Relaxed structures from a DFT study of Al on C's site next to As on C's site in C (Fd-3m)

They can include metastable forms and reference structures, such as a clean host or a free molecule. Learned potentials proposed many of the starting structures, and made any amorphous part.

A periodic cell (AlAsC254, charge +2), relaxed in HSE06:
256
Lattice="-7.0907 7.0907 7.0907 7.0907 -7.0907 7.0907 7.0907 7.0907 -7.0907" pbc="T T T"
C 6.202 6.2 -6.199
C 7.094 5.314 -5.315
C 5.318 7.091 -5.315
C 6.203 4.431 -4.432
C 4.433 6.205 -4.432
C 7.085 3.545 -3.544
C 5.318 5.318 -3.549
C 3.551 7.098 -3.547
C 2.668 2.665 -2.659
C 4.433 4.429 -2.666
C 7.964 4.435 -2.655
C 2.67 6.216 -2.663
C 6.203 6.204 -2.665
C 4.434 7.979 -2.664
C 2.659 9.75 -2.66
C 9.686 2.673 -2.602
C 3.548 1.772 -1.773
C 7.079 1.772 -1.769
C 5.316 3.539 -1.78
C 1.79 3.563 -1.773
C 3.55 5.314 -1.785
C 7.084 5.318 -1.778
C 5.318 7.087 -1.783
C 3.545 8.862 -1.778
C 1.776 10.633 -1.769
C 10.556 1.773 -1.719
C 8.823 3.554 -1.741
C 2.664 0.888 -0.882
C 6.198 0.887 -0.886
C 0.917 2.691 -0.855
C 4.431 2.657 -0.887
C 7.953 2.659 -0.869
C 2.667 4.436 -0.887
C 6.2 4.42 -0.898
C 0.888 6.215 -0.884
C 4.431 6.187 -0.909
C 2.655 7.973 -0.899
C 9.704 0.884 -0.847
C 0.005 -0.006 0.01
C 3.548 -0.004 0.004
C 7.085 0.006 0
C 10.618 0 0.018
C 1.786 1.774 0.014
C 5.314 1.772 0
C 8.837 1.774 0.023
C 3.546 3.543 -0.001
C 7.078 3.54 0.004
C -0.001 3.563 0.018
C 1.769 5.315 -0.003
C 5.316 5.295 -0.025
C 3.536 7.059 -0.039
C 1.765 8.855 -0.007
C 0.003 10.633 0.004
C 6.206 6.165 0.841
C 4.417 7.92 0.823
C 2.663 -0.892 0.891
C 6.208 -0.874 0.883
C 9.745 -0.886 0.895
C 0.89 0.888 0.892
C 4.431 0.887 0.887
C 7.965 0.89 0.898
C 11.515 0.886 0.896
C -0.887 2.666 0.896
C 2.665 2.66 0.892
C 6.197 2.657 0.889
C 9.743 2.659 0.894
C 0.885 4.436 0.895
C 4.431 4.424 0.88
C 7.976 4.423 0.882
C -0.891 6.216 0.898
C 2.649 6.192 0.877
C 0.873 7.973 0.883
C -0.888 9.75 0.887
C 2.655 9.734 0.883
C 0.891 11.518 0.891
C 5.317 7.037 1.694
C 3.473 8.714 1.701
C 3.557 -1.78 1.785
C 10.638 -1.772 1.774
C 7.121 -1.733 1.764
C 1.776 -0.004 1.776
C 5.318 0.005 1.773
C 8.866 0.012 1.777
C -0.001 1.772 1.776
C 3.547 1.772 1.775
C 7.083 1.774 1.779
C 10.633 1.777 1.778
C -1.777 3.547 1.778
C 1.771 3.543 1.774
C 5.313 3.54 1.771
C 8.862 3.544 1.775
C -0.013 5.314 1.777
C 3.537 5.308 1.765
C 7.09 5.3 1.755
C -1.775 7.098 1.779
C 1.733 7.059 1.764
C -0.006 8.862 1.773
C -1.772 10.634 1.775
C 1.78 10.624 1.785
C 6.261 -2.596 2.645
C 2.596 7.92 2.645
C 2.655 -2.656 2.675
C 9.756 -2.653 2.659
C 0.884 -0.885 2.66
C 4.434 -0.878 2.662
C 7.994 -0.863 2.659
C -0.887 0.886 2.659
C 2.659 0.887 2.659
C 6.202 0.891 2.662
C 9.752 0.893 2.661
C -2.66 2.659 2.661
C 0.885 2.657 2.659
C 4.431 2.657 2.659
C 7.975 2.659 2.661
C -0.894 4.429 2.661
C 2.653 4.424 2.659
C 6.204 4.422 2.652
C -2.659 6.205 2.661
C 0.863 6.187 2.659
C 4.423 6.193 2.651
C -0.892 7.979 2.662
C -2.658 9.75 2.659
C 0.878 9.747 2.662
C 7.144 -3.466 3.545
C 5.32 -1.75 3.548
C 8.886 -1.747 3.544
C -0.001 0 3.543
C 3.545 0.005 3.546
C 7.093 0.011 3.546
C -1.773 1.772 3.544
C 1.772 1.772 3.542
C 5.318 1.774 3.546
C 8.863 1.776 3.546
C -3.544 3.543 3.546
C -0.008 3.539 3.544
C 3.543 3.54 3.541
C 7.09 3.542 3.546
C -1.777 5.318 3.546
C 1.747 5.295 3.544
C 5.305 5.301 3.533
C 3.466 7.037 3.545
C -3.543 7.091 3.546
C -0.011 7.087 3.546
C -1.775 8.863 3.546
C 1.749 8.861 3.548
C -3.541 10.638 3.541
C 1.765 -1.766 3.553
C 3.473 -3.473 3.694
C 8.016 -2.614 4.434
C 2.655 -0.874 4.436
C 6.208 -0.871 4.436
C 0.886 0.887 4.426
C 4.434 0.891 4.43
C 7.977 0.892 4.431
C -0.889 2.656 4.427
C 2.661 2.657 4.425
C 6.204 2.659 4.432
C -2.66 4.431 4.431
C 0.874 4.42 4.427
C 4.425 4.422 4.432
C 7.981 4.426 4.43
C -4.427 6.2 4.43
C -0.893 6.204 4.431
C 2.613 6.165 4.434
C 6.195 6.162 4.423
C -2.66 7.977 4.432
C 0.87 7.972 4.436
C -0.892 9.747 4.43
C 6.259 -4.19 4.487
C 4.417 -2.596 4.489
C 4.189 7.922 4.487
C 7.098 -1.751 5.326
C 3.536 -1.733 5.349
C 1.772 0.006 5.313
C 5.318 0.011 5.321
C 8.863 0.005 5.312
C 0.003 1.772 5.307
C 3.551 1.774 5.311
C 7.09 1.775 5.318
C -1.772 3.545 5.313
C 1.776 3.54 5.306
C 5.318 3.542 5.318
C -3.543 5.314 5.321
C -0.006 5.318 5.312
C 3.527 5.3 5.318
C 7.096 5.308 5.324
C -5.309 7.085 5.324
C -1.775 7.091 5.318
C 1.75 7.083 5.326
C 7.149 -5.263 5.377
C 5.317 -3.466 5.372
C 5.262 7.032 5.377
C 6.195 -6.195 6.247
C 4.423 -4.423 6.216
C 2.649 -2.65 6.217
C 6.206 -2.614 6.244
C 0.888 -0.889 6.194
C 4.431 -0.863 6.222
C -0.882 0.882 6.189
C 2.67 0.89 6.193
C 6.203 0.892 6.205
C -2.657 2.656 6.196
C 0.903 2.659 6.181
C 4.433 2.659 6.203
C 7.975 2.658 6.203
C -4.428 4.427 6.21
C -0.883 4.435 6.192
C 2.654 4.423 6.204
C 6.202 4.426 6.209
C -6.204 6.203 6.205
C -2.658 6.206 6.203
C 0.875 6.202 6.207
C 4.399 6.173 6.236
C 5.305 -5.306 7.108
C 3.537 -3.538 7.101
C 1.769 -1.77 7.093
C 5.316 -1.747 7.114
C 0.007 -0.008 7.069
C 3.55 0.012 7.094
C 7.084 0.005 7.091
C -1.771 1.77 7.068
C 1.795 1.774 7.065
C 5.318 1.776 7.091
C -3.534 3.533 7.098
C 3.547 3.544 7.09
C 0.031 3.554 7.051
C -5.313 5.312 7.096
C -1.765 5.325 7.084
C 1.775 5.321 7.088
C 5.316 5.304 7.104
C 0.925 0.884 7.932
C -0.83 2.673 7.914
C 4.431 -2.653 7.984
C 2.667 -0.886 7.973
C 4.433 0.893 7.98
C 2.666 2.659 7.971
C -2.644 4.435 7.974
C 0.898 4.441 7.968
C 4.43 4.426 7.983
C 1.79 0 8.846
C 0.053 1.773 8.784
C -1.624 3.617 8.792
C 3.546 -1.772 8.866
C 3.55 1.777 8.861
C 1.782 3.553 8.856
C -0.832 0.831 9.508
C 2.665 -2.665 9.749
C 0.917 -0.918 9.718
C 2.668 0.886 9.743
C 0.897 2.667 9.741
As -2.48 2.479 9.93
C 1.786 -1.786 10.634
C 0.058 -0.059 10.58
C 1.789 1.785 10.624
Al -1.191 1.191 11.218
C 0.928 0.895 11.513

A periodic cell (AlAsC254, charge +1, net moment 1 μB), relaxed in HSE06:
256
Lattice="-7.0907 7.0907 7.0907 7.0907 -7.0907 7.0907 7.0907 7.0907 -7.0907" pbc="T T T"
C 6.202 6.201 -6.2
C 7.09 5.317 -5.316
C 5.318 7.091 -5.315
C 6.203 4.431 -4.432
C 4.433 6.205 -4.431
C 7.085 3.545 -3.544
C 5.318 5.317 -3.548
C 3.552 7.097 -3.546
C 2.667 2.664 -2.658
C 4.433 4.428 -2.665
C 7.964 4.435 -2.655
C 2.672 6.215 -2.663
C 6.203 6.204 -2.664
C 4.434 7.979 -2.663
C 2.659 9.749 -2.66
C 9.693 2.67 -2.607
C 3.548 1.773 -1.773
C 7.081 1.772 -1.77
C 5.317 3.538 -1.779
C 1.791 3.559 -1.77
C 3.55 5.314 -1.784
C 7.085 5.317 -1.777
C 5.318 7.087 -1.782
C 3.545 8.862 -1.778
C 1.773 10.634 -1.773
C 10.568 1.765 -1.718
C 8.827 3.55 -1.743
C 2.663 0.888 -0.883
C 6.199 0.887 -0.886
C 4.432 2.657 -0.887
C 7.955 2.658 -0.869
C 2.668 4.434 -0.886
C 6.2 4.418 -0.898
C 0.888 6.213 -0.884
C 4.432 6.187 -0.908
C 2.655 7.973 -0.899
C 9.705 0.886 -0.844
C 0.925 2.68 -0.847
C 0.002 -0.003 0.005
C 3.547 0 0.001
C 7.086 0.005 0.001
C 10.621 -0.003 0.019
C 1.79 1.776 0.018
C 5.315 1.772 0
C 8.838 1.772 0.025
C 3.548 3.542 0.001
C 7.079 3.54 0.004
C 0.003 3.559 0.019
C 1.771 5.315 -0.002
C 5.318 5.293 -0.025
C 3.54 7.061 -0.036
C 1.754 8.859 -0.018
C 0 10.634 0.001
C 6.204 6.162 0.842
C 4.42 7.925 0.831
C 2.66 -0.887 0.888
C 6.208 -0.874 0.883
C 9.746 -0.887 0.896
C 0.889 0.888 0.891
C 4.431 0.887 0.887
C 7.965 0.89 0.899
C 11.517 0.885 0.895
C -0.886 2.664 0.895
C 2.668 2.658 0.896
C 6.198 2.657 0.89
C 9.744 2.658 0.894
C 0.886 4.434 0.896
C 4.432 4.424 0.881
C 7.977 4.422 0.883
C -0.891 6.215 0.899
C 2.652 6.192 0.879
C 0.873 7.973 0.883
C -0.888 9.749 0.887
C 2.636 9.734 0.864
C 0.887 11.521 0.888
C 5.325 7.036 1.705
C 3.445 8.729 1.672
C 3.551 -1.771 1.779
C 10.638 -1.773 1.776
C 7.12 -1.737 1.768
C 1.773 0 1.775
C 5.319 0.005 1.773
C 8.867 0.011 1.778
C -0.001 1.773 1.776
C 3.549 1.772 1.777
C 7.083 1.773 1.779
C 10.635 1.775 1.778
C -1.776 3.546 1.778
C 1.773 3.542 1.776
C 5.315 3.54 1.772
C 8.863 3.542 1.775
C -0.011 5.314 1.778
C 3.54 5.308 1.767
C 7.093 5.299 1.758
C -1.774 7.097 1.779
C 1.737 7.061 1.768
C -0.006 8.862 1.773
C -1.773 10.632 1.777
C 1.77 10.63 1.779
C 6.256 -2.603 2.648
C 2.603 7.925 2.648
C 9.757 -2.654 2.659
C 2.636 -2.637 2.675
C 0.878 -0.879 2.661
C 4.433 -0.878 2.661
C 7.994 -0.865 2.66
C -0.888 0.887 2.66
C 2.659 0.887 2.659
C 6.202 0.89 2.662
C 9.753 0.892 2.661
C -2.658 2.658 2.661
C 0.885 2.657 2.66
C 4.432 2.657 2.66
C 7.976 2.658 2.661
C -0.893 4.428 2.661
C 2.653 4.424 2.659
C 6.205 4.423 2.654
C -2.659 6.205 2.661
C 0.865 6.187 2.66
C 4.425 6.191 2.652
C -0.891 7.979 2.662
C -2.658 9.748 2.66
C 0.877 9.748 2.661
C 1.754 -1.755 3.55
C 5.32 -1.753 3.548
C 8.888 -1.748 3.546
C -0.004 0.003 3.543
C 3.545 0.005 3.546
C 7.093 0.009 3.546
C -1.773 1.772 3.544
C 1.773 1.772 3.543
C 5.318 1.774 3.546
C 8.863 1.775 3.546
C -3.542 3.541 3.546
C -0.007 3.538 3.545
C 3.544 3.54 3.543
C 7.09 3.542 3.545
C -1.776 5.317 3.546
C 1.747 5.293 3.546
C 5.309 5.303 3.537
C -3.543 7.091 3.545
C -0.01 7.087 3.546
C -1.774 8.863 3.546
C 1.753 8.86 3.548
C -3.541 10.637 3.543
C 7.145 -3.478 3.553
C 3.477 7.036 3.553
C 3.445 -3.445 3.68
C 8.019 -2.615 4.432
C 2.655 -0.874 4.436
C 6.209 -0.873 4.436
C 0.886 0.887 4.427
C 4.434 0.89 4.43
C 7.977 0.891 4.43
C -0.889 2.656 4.428
C 2.662 2.657 4.426
C 6.203 2.658 4.43
C -2.659 4.431 4.43
C 0.875 4.418 4.428
C 4.426 4.423 4.432
C 7.98 4.427 4.429
C -4.427 6.201 4.429
C -0.891 6.204 4.43
C 2.614 6.162 4.432
C 6.195 6.173 4.423
C -2.659 7.978 4.43
C 0.873 7.972 4.436
C -0.891 9.747 4.43
C 6.321 -4.206 4.548
C 4.42 -2.603 4.484
C 4.206 7.86 4.548
C 7.098 -1.753 5.326
C 3.54 -1.737 5.348
C 1.773 0.005 5.314
C 5.318 0.009 5.321
C 8.864 0.004 5.312
C 0.003 1.772 5.309
C 3.552 1.773 5.311
C 7.087 1.774 5.315
C -1.772 3.545 5.313
C 1.776 3.54 5.307
C 5.318 3.542 5.318
C -3.543 5.317 5.318
C -0.004 5.317 5.312
C 3.531 5.299 5.321
C 7.093 5.312 5.32
C -5.313 7.088 5.32
C -1.775 7.094 5.315
C 1.753 7.083 5.326
C 7.148 -5.261 5.376
C 5.325 -3.478 5.373
C 5.26 7.033 5.376
C 6.195 -6.196 6.235
C 4.425 -4.425 6.218
C 2.652 -2.652 6.217
C 6.204 -2.615 6.246
C 0.888 -0.889 6.195
C 4.432 -0.865 6.222
C -0.882 0.881 6.191
C 2.672 0.89 6.193
C 6.203 0.891 6.204
C -2.658 2.657 6.196
C 0.903 2.658 6.183
C 4.433 2.658 6.203
C 7.969 2.657 6.197
C -4.431 4.43 6.205
C -0.883 4.435 6.191
C 2.656 4.422 6.205
C 6.202 4.427 6.208
C -2.658 6.212 6.197
C 0.877 6.202 6.207
C 4.41 6.165 6.243
C 5.309 -5.31 7.105
C 3.54 -3.54 7.101
C 1.771 -1.771 7.094
C 5.318 -1.748 7.116
C 0.007 -0.008 7.071
C 3.55 0.011 7.095
C 7.085 0.004 7.092
C -1.77 1.77 7.071
C 1.797 1.772 7.065
C 5.318 1.775 7.091
C -3.539 3.539 7.089
C 0.029 3.55 7.055
C 3.548 3.542 7.091
C -5.316 5.316 7.093
C -1.769 5.336 7.073
C 1.775 5.319 7.089
C 5.314 5.3 7.109
C 0.928 0.886 7.933
C -0.835 2.67 7.921
C 4.432 -2.654 7.985
C 2.668 -0.887 7.974
C 4.433 0.892 7.981
C 2.667 2.658 7.972
C 0.898 4.438 7.97
C 4.432 4.422 7.986
C -2.644 4.454 7.954
C 1.791 -0.003 8.849
C 0.054 1.765 8.796
C -1.639 3.645 8.763
C 3.548 -1.773 8.866
C 3.55 1.775 8.862
C 1.783 3.551 8.858
C -0.77 0.769 9.524
C 0.925 -0.926 9.729
C 2.667 0.885 9.745
C 0.899 2.665 9.743
C 2.668 -2.668 9.75
As -2.555 2.554 9.854
C 1.79 -1.791 10.633
C 0.057 -0.058 10.579
C 1.787 1.781 10.627
Al -1.292 1.291 11.117
C 0.917 0.895 11.514
C 0.885 -0.886 13.294

A periodic cell (AlAsC254), relaxed in r2SCAN:
256
Lattice="-7.1201 7.1201 7.1201 7.1201 -7.1201 7.1201 7.1201 7.1201 -7.1201" pbc="T T T"
C 6.18 8.02 -4.405
C 7.814 6.071 -4.292
C 5.323 5.331 -3.552
C 8.85 5.278 -3.498
C 7.067 7.102 -3.508
C 5.308 8.9 -3.531
C 4.443 4.446 -2.667
C 4.431 8.008 -2.652
C 8.003 4.403 -2.623
C 6.19 6.231 -2.628
C 8.896 3.535 -1.756
C 5.343 3.559 -1.779
C 3.557 5.344 -1.778
C 7.11 5.332 -1.759
C 1.779 7.119 -1.778
C 5.317 7.116 -1.755
C 3.551 8.893 -1.775
C 9.788 0.887 -0.888
C 4.462 2.674 -0.894
C 8.012 2.656 -0.876
C 11.565 2.67 -0.89
C 6.229 4.447 -0.88
C 9.787 4.444 -0.883
C 2.674 4.463 -0.894
C 0.891 6.231 -0.888
C 4.44 6.233 -0.876
C 8.007 6.227 -0.88
C 2.665 8.007 -0.885
C 6.226 8.007 -0.881
C 0.891 9.781 -0.893
C 4.451 9.779 -0.89
C 2.668 11.528 -0.928
C 1.896 1.908 -0.128
C 1.797 12.407 -0.052
C 7.125 0 0.001
C 5.349 1.781 -0.001
C 8.899 1.773 0.007
C 12.447 1.778 0.001
C 0 3.572 0.001
C 3.588 3.59 -0.001
C 7.123 3.556 0.006
C 10.676 3.561 0.004
C 1.781 5.345 0
C 5.344 5.347 0.007
C 8.899 5.338 0.005
C 0.006 7.12 0.007
C 3.554 7.119 0.008
C 1.779 8.894 0.001
C 5.342 8.894 0.004
C 3.567 10.659 -0.009
C 9.786 -0.89 0.894
As 0.923 0.855 0.925
C 4.464 0.892 0.888
C 8.012 0.886 0.893
C 11.56 0.888 0.891
C 2.714 2.718 0.879
C 6.238 2.672 0.893
C 9.788 2.668 0.892
C 8.012 4.449 0.893
C 0.89 4.459 0.891
C 4.467 4.468 0.892
C -0.889 6.231 0.892
C 2.668 6.232 0.894
C 6.234 6.233 0.893
C 0.892 8.007 0.893
C 4.45 8.007 0.893
C -0.894 9.781 0.893
C 2.672 9.78 0.888
C 0.887 11.555 0.888
C 7.124 -1.782 1.781
C 5.353 0.002 1.777
C 8.899 -0.001 1.781
C 12.442 -0.003 1.782
C 3.611 1.831 1.798
C 7.125 1.778 1.78
C 10.674 1.779 1.782
C 1.781 3.576 1.782
C 5.364 3.581 1.783
C 8.9 3.558 1.78
C -0.001 5.345 1.782
C 3.563 5.346 1.781
C 7.126 5.344 1.781
C -1.78 7.119 1.78
C 1.78 7.12 1.781
C 5.34 7.12 1.781
C 0 8.894 1.78
C 3.56 8.895 1.781
C 1.776 10.666 1.777
C -0.053 12.407 1.798
C -0.129 1.908 1.897
Al 2.124 -0.346 2.126
C 4.476 -0.888 2.667
C 8.012 -0.889 2.668
C 11.559 -0.895 2.675
C 6.239 0.892 2.673
C 9.786 0.886 2.67
C 0.878 2.718 2.715
C 4.49 2.708 2.669
C 8.012 2.665 2.666
C 11.555 2.674 2.675
C 9.788 4.45 2.668
C -0.896 4.463 2.675
C 2.674 4.459 2.675
C 6.242 4.458 2.667
C 0.892 6.232 2.67
C 4.449 6.232 2.669
C -0.886 8.007 2.666
C 2.667 8.007 2.668
C 6.231 8.008 2.669
C 0.887 9.78 2.673
C 4.454 9.782 2.669
C -0.93 11.528 2.669
C 2.666 11.542 2.667
C 2.827 1.084 2.828
C 5.346 -1.783 3.562
C 8.898 -1.774 3.554
C 3.621 0.049 3.622
C 7.124 -0.001 3.561
C 10.673 -0.002 3.564
C 1.797 1.831 3.612
C 5.36 1.788 3.568
C 8.9 1.772 3.555
C -0.002 3.59 3.589
C 3.567 3.575 3.568
C 7.126 3.555 3.552
C 10.674 3.558 3.559
C -1.779 5.344 3.559
C 1.78 5.346 3.564
C 5.341 5.341 3.555
C 8.9 5.336 3.554
C 0.006 7.119 3.555
C 3.553 7.12 3.554
C 7.119 7.117 3.555
C -1.776 8.893 3.552
C 1.779 8.895 3.561
C 5.338 8.896 3.557
C -0.01 10.659 3.568
C 3.561 10.673 3.562
C 4.449 -2.67 4.45
C 8.013 -2.657 4.436
C 9.786 2.656 4.442
C -2.668 4.446 4.444
C 8.011 4.432 4.432
C -0.878 6.233 4.442
C 6.224 6.224 4.437
C -2.653 8.008 4.432
C 4.435 8.006 4.436
C 2.666 -0.888 4.477
C 6.236 -0.889 4.455
C 9.787 -0.889 4.45
C 0.887 0.892 4.465
C 4.495 0.896 4.497
C 8.011 0.887 4.451
C -0.895 2.674 4.463
C 2.668 2.708 4.492
C 6.239 2.67 4.452
C 0.891 4.468 4.468
C 4.452 4.455 4.453
C 2.668 6.232 4.45
C 0.892 8.007 4.451
C -0.891 9.779 4.452
C 2.667 9.782 4.455
C 5.34 -3.561 5.341
C 8.901 -3.531 5.311
C 3.561 -1.783 5.347
C 7.122 -1.778 5.339
C 7.125 1.776 5.344
C 8.902 3.534 5.318
C -1.78 3.559 5.344
C 5.34 3.555 5.341
C -3.553 5.331 5.325
C 0.006 5.347 5.345
C 3.554 5.341 5.342
C 7.118 5.311 5.309
C -1.756 7.116 5.318
C 1.78 7.12 5.342
C 5.31 7.118 5.311
C -3.533 8.9 5.309
C 0.003 8.894 5.344
C 3.556 8.896 5.339
C 1.776 0.002 5.354
C 5.363 0.003 5.365
C -0.003 1.781 5.35
C 3.567 1.788 5.361
C 1.782 3.581 5.365
C 8.026 -4.408 6.187
C 6.229 -2.667 6.23
C 4.454 -0.889 6.237
C 2.672 0.892 6.24
C 6.242 0.887 6.244
C 0.891 2.672 6.239
C 4.451 2.67 6.241
C -0.881 4.447 6.23
C 6.225 4.437 6.226
C 2.666 4.458 6.244
C -2.63 6.231 6.192
C 0.892 6.233 6.235
C 4.435 6.224 6.226
C 7.998 6.184 6.182
C -4.406 8.02 6.182
C -0.882 8.007 6.228
C 6.186 7.993 6.187
C 6.991 7.003 6.992
C 5.338 -1.778 7.124
C 0 0 7.126
C 3.56 -0.001 7.125
C 1.779 1.778 7.126
C 5.342 1.776 7.126
C 7.117 3.549 7.119
C 0.005 3.556 7.124
C 3.551 3.555 7.127
C -1.76 5.332 7.111
C 1.78 5.344 7.128
C 5.308 5.311 7.119
C -3.509 7.102 7.068
C 3.554 7.117 7.12
C -4.293 6.071 7.816
C 6.186 -4.408 8.027
C 4.435 -2.657 8.014
C 2.667 -0.889 8.013
C 0.892 0.886 8.013
C 4.45 0.887 8.013
C -0.878 2.656 8.013
C 2.665 2.665 8.013
C -2.625 4.403 8.004
C 0.891 4.449 8.013
C 4.431 4.432 8.012
C -0.881 6.227 8.008
C 6.18 6.184 8
C 5.31 -3.531 8.902
C 3.553 -1.774 8.9
C 1.78 -0.001 8.9
C 0.006 1.773 8.9
C 3.554 1.772 8.901
C -1.757 3.535 8.897
C 5.317 3.534 8.903
C 1.779 3.558 8.901
C -3.499 5.278 8.851
C 3.553 5.336 8.901
C 0.892 -0.89 9.787
C 4.449 -0.889 9.788
C 2.669 0.886 9.787
C 0.891 2.668 9.789
C 4.44 2.656 9.787
C -0.884 4.444 9.789
C 2.667 4.449 9.789
C 3.563 -0.002 10.674
C 1.781 1.779 10.675
C 0.002 3.561 10.677
C 3.557 3.558 10.675
C 2.674 -0.895 11.561
C 0.89 0.888 11.561
C -0.891 2.67 11.566
C 2.674 2.674 11.557
C 1.781 -0.003 12.444
C 0 1.778 12.448
